Relaxed structures from a DFT study of interstitial O in amorphous In-Ga-Zn oxide (In:Ga:Zn = 4:1:1)

They can include metastable forms and reference structures, such as a clean host or a free molecule. Learned potentials proposed many of the starting structures, and made any amorphous part.

A periodic cell (Ga12In48O103Zn12, charge -2), relaxed in HSE06:
175
Lattice="13.1759 0 0 0 13.1759 0 0 0 13.1759" pbc="T T T"
O 1.685 6.551 0.219
O 0.922 9.366 0.246
In 10.717 12.584 0.23
O 4 11.302 0.329
O 2.674 1.402 0.424
O 6.262 8.858 0.506
In 7.628 7.25 0.568
O 11.82 1.183 0.748
O 9.247 5.92 0.652
O 11.901 10.972 0.727
O 5.143 0.729 0.753
O 12.165 7.411 0.839
In 10.963 9.112 0.868
O 1.284 12.432 0.859
O 12.228 4.708 1.141
O 8.928 8.997 1.144
O 6.565 11.494 1.116
O 8.038 1.313 1.17
O 0.936 2.876 1.338
Ga 0.484 10.861 1.28
O 4.094 6.233 1.443
O 9.216 11.827 1.395
O 4.352 3.277 1.625
O 3.316 9.093 1.564
In 3.26 12.83 1.589
In 5.129 10.061 1.902
In 6.106 2.143 1.978
Ga 2.619 2.549 2.045
Ga 12.329 6.19 2.21
In 2.461 7.379 2.158
Zn 7.54 12.76 2.22
In 12.273 2.859 2.327
Zn 9.04 2.208 2.586
In 8.933 5.181 2.591
O 7.337 6.577 2.596
O 7.447 3.511 2.838
O 10.328 3.568 2.856
In 4.356 5.005 2.998
O 0.712 6.649 3.028
O 11.116 9.401 2.981
O 0.92 10.633 3.068
O 3.11 1.147 3.241
In 9.439 10.704 3.15
O 4.016 11.563 3.202
O 10.826 6.308 3.317
O 2.515 3.884 3.419
O 6.253 0.727 3.553
O 9.237 0.73 3.726
O 12.327 1.347 3.734
O 5.771 9.001 3.723
O 7.728 11.544 3.949
Ga 7.153 7.723 3.987
O 3.352 6.633 4.051
O 12.882 4.049 4.212
O 8.566 8.944 4.213
O 10.924 11.793 4.205
Zn 2.48 10.741 4.311
Ga 10.906 0.426 4.425
In 10.421 8.018 4.435
In 12.527 10.508 4.351
In 1.417 5.411 4.543
Zn 10.9 4.602 4.556
O 5.135 4.234 4.707
In 4.561 13.039 4.669
O 8.789 4.983 4.77
In 7.122 3.699 4.925
Zn 4.196 8.264 4.88
In 2.851 2.534 5.01
In 7.764 0.251 5.143
O 2.477 9.06 5.287
In 6.764 10.31 5.318
O 12.103 8.728 5.452
In 12.799 2.445 5.622
O 6.956 7.073 5.691
O 1.353 1.391 5.859
O 4.382 1.563 5.948
O 3.084 11.89 5.881
O 11.036 1.435 6.007
O 7.679 2.098 6.048
O 6.114 12.27 5.981
O 2.564 4.371 6.075
O 0.031 11.469 6.099
O 11.169 5.245 6.292
O 0.763 6.413 6.26
O 5.138 9.407 6.314
O 9.882 7.453 6.451
In 4.634 4.925 6.687
In 8.564 5.754 6.742
O 9.026 12.791 6.687
In 12.04 7.117 6.881
O 6.734 4.5 6.956
In 1.796 8.078 6.968
In 1.467 12.8 6.955
O 7.746 9.763 7.181
Zn 12.218 10.216 7.163
O 10.316 10.176 7.261
Zn 3.839 10.572 7.267
O 12.96 3.505 7.439
Zn 1.32 4.778 7.549
O 4.491 6.819 7.457
In 6.232 8.005 7.486
Ga 9.238 8.699 7.615
In 10.422 0.818 7.841
Ga 4.175 1.758 7.774
Ga 9.004 11.377 7.818
Zn 6.13 12.633 7.89
In 7.532 2.802 8.005
O 9.372 4.219 7.995
Ga 11.344 4.406 7.966
O 0.027 8.752 8.005
O 4.035 3.55 8.177
O 2.779 0.804 8.417
O 5.907 1.343 8.422
O 7.974 7.1 8.399
O 2.817 9.201 8.41
O 12.398 0.908 8.619
O 11.915 6.092 8.675
O 2.012 6.494 8.667
O 4.631 11.64 8.725
O 1.135 11.796 8.774
O 7.593 11.823 9.041
O 8.986 1.6 9.138
O 10.313 12.156 9.078
In 3.74 7.526 9.409
O 9.743 8.634 9.409
O 5.629 8.64 9.481
O 11.363 3.482 9.637
O 1.232 4.157 9.615
Zn 6.032 10.63 9.635
In 0.009 2.481 9.747
In 1.085 9.797 9.675
In 0.328 6.29 9.91
O 7.338 3.679 9.972
In 3.216 4.09 10.049
In 2.836 12.59 10.016
In 12.543 12.588 10.014
Ga 8.719 7.274 10.142
In 9.409 3.748 10.166
Zn 5.82 1.351 10.348
O 4.363 5.755 10.487
O 12.446 10.621 10.468
In 8.933 12.958 10.459
In 10.594 9.905 10.742
O 9.521 5.78 10.835
O 0.946 0.53 10.938
O 4.778 2.974 10.856
O 0.861 8.053 10.908
O 2.443 10.772 10.964
O 4.395 0.277 11.191
In 6.171 4.601 11.322
O 10.906 0.27 11.484
O 7.294 0.618 11.543
O 7.936 8.079 11.597
In 5.876 8.439 11.623
O 6.331 10.641 11.558
O 3.79 8.125 11.68
O 12.734 5.891 11.822
O 9.358 11.219 11.811
O 13.004 2.793 11.916
O 9.419 2.838 12.094
O 10.934 8.37 12.065
Zn 11.187 2.139 12.256
O 2.764 4.208 12.259
O 6.052 6.278 12.485
In 10.768 6.263 12.464
In 5.556 12.348 12.546
In 3.726 6.154 12.612
Ga 7.875 2.033 12.652
In 4.273 2.327 12.731
Ga 0.366 7.692 12.67
In 2.85 9.761 12.699
O 6.439 3.149 12.926
In 0.686 1.057 13
In 0.728 4.454 12.978
In 7.922 10.37 13.128

A periodic cell (Ga12In48O102Zn12), relaxed in r2SCAN:
174
Lattice="13.1759 0 0 0 13.1759 0 0 0 13.1759" pbc="T T T"
O 1.689 6.561 0.244
In 10.71 12.577 0.178
O 0.921 9.364 0.284
O 4.006 11.34 0.363
O 2.638 1.46 0.474
O 6.275 8.901 0.534
In 7.624 7.29 0.605
O 9.222 5.951 0.677
O 11.904 10.987 0.736
O 5.109 0.776 0.781
O 11.793 1.192 0.759
O 12.175 7.399 0.864
In 10.983 9.109 0.877
O 1.29 12.44 0.868
O 12.138 4.746 1.098
O 7.967 1.339 1.18
O 8.933 9.06 1.229
O 6.563 11.541 1.15
Ga 0.482 10.873 1.301
O 0.914 2.964 1.409
O 9.195 11.871 1.367
O 4.114 6.312 1.471
O 4.319 3.348 1.644
O 3.309 9.154 1.619
In 3.261 12.874 1.624
In 5.139 10.109 1.938
In 6.059 2.189 2.01
Ga 2.598 2.603 2.092
Ga 12.308 6.182 2.244
In 2.443 7.432 2.183
Zn 7.55 12.801 2.243
In 12.196 2.856 2.253
Zn 8.999 2.218 2.545
In 8.909 5.198 2.598
O 7.321 6.578 2.653
O 10.274 3.567 2.782
O 7.427 3.566 2.884
In 4.358 5.065 3.026
O 0.686 6.683 3.046
O 11.151 9.406 2.985
O 0.942 10.676 3.089
In 9.415 10.666 3.091
O 4.025 11.6 3.242
O 3.115 1.206 3.29
O 10.808 6.299 3.366
O 2.47 3.956 3.46
O 6.254 0.79 3.602
O 9.208 0.754 3.693
O 12.33 1.373 3.702
O 5.786 9.013 3.756
O 7.723 11.55 3.928
Ga 7.164 7.745 4.029
O 3.342 6.682 4.099
O 12.7 4.183 4.247
O 10.878 11.815 4.16
O 8.59 8.94 4.289
Zn 2.49 10.796 4.33
Ga 10.885 0.442 4.378
In 12.523 10.599 4.35
Zn 10.831 4.541 4.515
In 10.472 8.046 4.459
In 1.387 5.487 4.579
O 5.108 4.219 4.74
In 4.56 13.084 4.702
O 8.962 4.894 4.905
Zn 4.199 8.33 4.874
In 2.909 2.626 5.046
In 7.121 3.649 4.958
In 7.781 0.244 5.15
O 2.483 9.118 5.301
In 6.782 10.338 5.331
O 12.112 8.846 5.475
In 12.768 2.454 5.556
O 6.969 7.061 5.735
O 10.98 1.488 5.944
O 1.368 1.552 5.949
O 3.061 11.952 5.92
O 4.409 1.601 5.994
O 6.125 12.29 6.007
O 7.73 2.082 6.103
O 2.524 4.467 6.113
O 13.13 11.673 6.093
O 0.677 6.514 6.286
O 5.136 9.47 6.338
O 10.041 7.282 6.498
In 4.613 5.002 6.693
O 9.062 12.752 6.669
In 8.442 5.778 6.801
O 6.728 4.486 6.968
In 12.127 7.445 7.044
In 1.912 8.091 6.994
In 1.449 12.91 6.989
O 12.695 3.887 7.099
O 7.806 9.727 7.184
Zn 12.249 10.422 7.207
O 10.362 10.117 7.304
Zn 3.832 10.645 7.287
Zn 1.244 4.831 7.532
O 4.447 6.905 7.457
In 6.219 8.082 7.525
Ga 9.281 8.62 7.632
In 10.426 0.846 7.79
Ga 4.166 1.793 7.809
Ga 9.031 11.339 7.808
O 9.538 4.341 7.935
Zn 6.146 12.643 7.902
In 7.468 2.77 8.043
O 0.099 8.926 8.014
O 4.07 3.597 8.168
Ga 11.366 4.436 8.2
O 7.989 7.144 8.427
O 2.746 0.888 8.478
O 5.891 1.337 8.462
O 2.852 9.262 8.456
O 12.433 1.007 8.563
O 11.916 6.162 8.639
O 2.01 6.519 8.679
O 4.626 11.701 8.763
O 1.108 11.841 8.786
O 7.624 11.828 9.037
O 10.36 12.198 9.04
O 9.014 1.67 9.132
O 9.865 8.548 9.409
O 1.187 4.116 9.482
In 3.736 7.588 9.478
O 5.644 8.696 9.51
In 1.105 9.852 9.728
Zn 6.025 10.683 9.669
O 11.436 3.502 9.789
In 0.077 2.398 9.93
O 7.36 3.801 9.905
In 0.35 6.296 9.938
In 3.194 4.125 10.015
In 2.834 12.627 10.038
In 12.488 12.611 9.958
In 9.409 3.727 10.2
Ga 8.771 7.271 10.197
Zn 5.775 1.344 10.379
In 8.943 12.977 10.445
O 4.355 5.786 10.487
O 12.458 10.658 10.527
O 4.78 3.004 10.826
In 10.62 9.874 10.766
O 0.907 0.568 10.948
O 9.565 5.759 10.86
O 0.876 8.076 10.922
O 2.456 10.822 11.008
O 4.349 0.335 11.255
In 6.163 4.638 11.309
O 10.909 0.337 11.445
O 7.282 0.64 11.531
O 7.985 8.133 11.622
In 5.902 8.478 11.645
O 6.352 10.69 11.578
O 3.796 8.164 11.705
O 12.765 5.89 11.82
O 9.396 11.245 11.802
O 13.009 2.818 12.019
O 9.395 2.857 12.134
O 10.955 8.335 12.087
O 2.754 4.222 12.225
Zn 11.168 2.177 12.285
In 10.803 6.2 12.534
O 6.06 6.326 12.488
In 3.742 6.18 12.634
In 5.558 12.389 12.581
Ga 7.836 2.054 12.662
In 4.233 2.368 12.721
Ga 0.364 7.708 12.686
In 2.857 9.796 12.744
O 6.412 3.191 12.922
In 0.67 1.053 13.049
In 0.751 4.498 13.037
In 7.939 10.424 13.15
